Relaxed structures from a DFT study of Mg on Si's site next to interstitial H in Si3N4 (P63/m)

They can include metastable forms, forms that only their symmetry keeps from distorting, and reference structures, such as a clean host or a free molecule. Many lattices were held, and may come from another functional. Learned potentials proposed many of the starting structures, and made any amorphous part.

A supercell with the defect (1 H, 1 Mg, 96 N and 71 Si atoms, charge -1), relaxed in r2SCAN:
169
Lattice="0 -13.173 0 11.4082 -6.5865 0 -3.8027 6.5865 11.6245" pbc="T T T"
N 8.625 -15.348 0.723
Si 5.392 -14.689 0.72
Si 10.027 -14.326 0.731
N 5.215 -12.966 0.724
N 1.372 -11.191 0.714
N 8.975 -11.201 0.724
Si -0.211 -10.493 0.724
Si 7.391 -10.494 0.725
N 0 -8.776 0.736
N 4.82 -8.773 0.742
N 7.602 -8.78 0.725
Si 1.595 -8.106 0.731
Si 9.195 -8.108 0.723
N 1.411 -6.38 0.726
N 9.023 -6.382 0.728
N 5.178 -4.606 0.745
Si 3.594 -3.909 0.728
N 1.014 -2.185 0.715
N 3.799 -2.192 0.724
Si 2.409 -1.155 0.695
Si 6.214 -7.744 0.756
N 2.372 -13.375 2.116
N 10.386 -17.577 2.177
Si 7.821 -15.853 2.171
N 6.236 -15.144 2.169
N 9.991 -13.373 2.178
Si 5.182 -12.014 2.175
Si 2.203 -11.65 2.171
Si 9.813 -11.649 2.177
N 3.8 -10.98 2.186
N 6.582 -10.993 2.174
Si 4.01 -9.265 2.189
N 10.03 -8.563 2.171
N 2.431 -8.549 2.182
N 6.199 -6.79 2.201
Si 1.377 -5.432 2.179
Si 8.992 -5.433 2.18
Si 6.016 -5.069 2.187
N -0.003 -4.393 2.163
N 2.785 -4.414 2.179
N 7.608 -4.394 2.181
Si 0.212 -2.674 2.18
N 8.639 -15.363 3.618
Si 5.415 -14.674 3.616
Si 10.024 -14.322 3.628
N 5.24 -12.958 3.624
N 8.968 -11.214 3.627
N 1.383 -11.12 3.601
Si -0.21 -10.479 3.625
Si 7.388 -10.505 3.632
N -0.006 -8.764 3.634
N 7.602 -8.791 3.618
N 4.819 -8.746 3.636
Si 1.592 -8.105 3.633
Si 9.193 -8.114 3.626
Si 6.231 -7.749 3.639
N 1.411 -6.382 3.626
N 9.023 -6.385 3.629
N 5.188 -4.616 3.646
Si 3.597 -3.925 3.626
N 1.017 -2.186 3.624
N 3.806 -2.191 3.646
Si 2.393 -1.111 3.597
N 2.463 -0.09 4.89
Si 2.228 -11.63 5.048
N -0.014 -4.418 5.039
Si 5.163 -12.009 5.083
N 6.584 -11 5.086
N 3.82 -10.932 5.095
Si 4.02 -9.232 5.096
N 2.432 -8.535 5.088
N -1.43 -6.801 5.084
N 6.233 -6.804 5.086
Si 1.37 -5.432 5.08
Si 9.009 -5.441 5.087
Si -1.598 -5.074 5.079
Si 6.037 -5.091 5.088
N 2.802 -4.442 5.083
N 7.621 -4.401 5.085
Si 0.199 -2.687 5.1
Si 7.84 -2.687 5.073
N -1.401 -1.992 5.067
N 6.281 -1.939 5.063
N -1.005 2.175 5.084
H 3.791 -2.194 5.386
N 3.949 -2.309 6.414
N 8.631 -15.367 6.536
N 5.216 -12.968 6.541
N 1.401 -11.196 6.542
N 8.977 -11.21 6.534
Si -0.182 -10.51 6.54
Si 7.393 -10.504 6.538
N 0.003 -8.784 6.537
N 7.612 -8.79 6.541
N 4.823 -8.715 6.543
Si 1.591 -8.099 6.539
Si 9.213 -8.124 6.541
Si -1.382 -7.751 6.533
Si 6.247 -7.74 6.548
N 1.401 -6.375 6.539
N 9.037 -6.391 6.54
Si 3.623 -4.01 6.548
N 0.911 -2.279 6.541
Si 5.484 -1.504 6.541
N 5.198 -4.714 6.551
Mg 2.374 -1.033 6.579
Si 5.16 -12.008 7.997
N 6.582 -10.998 7.99
N 3.822 -10.924 7.992
Si 4.022 -9.225 7.992
N 2.431 -8.534 7.992
N -1.432 -6.8 7.978
N 6.235 -6.807 8.012
Si 1.37 -5.432 7.998
Si -1.6 -5.074 7.991
Si 6.037 -5.094 8.008
N -0.015 -4.42 8.036
N 2.799 -4.436 7.998
N 7.622 -4.405 7.994
Si 0.199 -2.69 7.982
Si 7.833 -2.693 7.993
N -1.401 -1.993 8.013
N 6.255 -1.972 8.002
Si -2.398 1.144 7.994
Si 2.227 1.563 8.042
N -1.004 2.175 7.997
N 2.46 -0.062 8.219
Si 7.389 -10.504 9.443
N -0.011 -8.76 9.441
Si 1.589 -8.105 9.446
Si -1.393 -7.734 9.431
N -2.44 -4.625 9.442
N 5.182 -4.62 9.444
Si 3.595 -3.905 9.445
N 3.801 -2.19 9.418
Si 5.389 -1.512 9.444
N -2.78 4.399 9.445
N 7.603 -8.79 9.468
N 4.819 -8.739 9.453
Si 6.234 -7.747 9.462
N 1.413 -6.382 9.45
N 1.019 -2.185 9.454
Si -2.213 -1.528 9.455
Si 2.407 -1.118 9.479
N -2.386 0.201 9.451
N 5.243 0.212 9.45
N 1.384 2.072 9.489
Si -0.211 2.698 9.456
Si 5.186 -12.017 10.9
N 3.804 -10.979 10.904
N 6.581 -10.989 10.901
Si 4.011 -9.262 10.895
N 2.431 -8.548 10.899
N -1.422 -6.788 10.876
N 6.201 -6.789 10.907
Si 1.379 -5.429 10.896
Si -1.595 -5.062 10.892
Si 6.012 -5.067 10.9
N -0.003 -4.393 10.911
N 2.786 -4.41 10.896
N 7.603 -4.395 10.893
Si 0.215 -2.674 10.9
Si 7.811 -2.68 10.894
N -1.375 -1.973 10.908
N 6.226 -1.975 10.894
Si -2.42 1.155 10.898
Si 2.206 1.521 10.909
N -1.023 2.182 10.903
N 2.374 -0.203 10.964
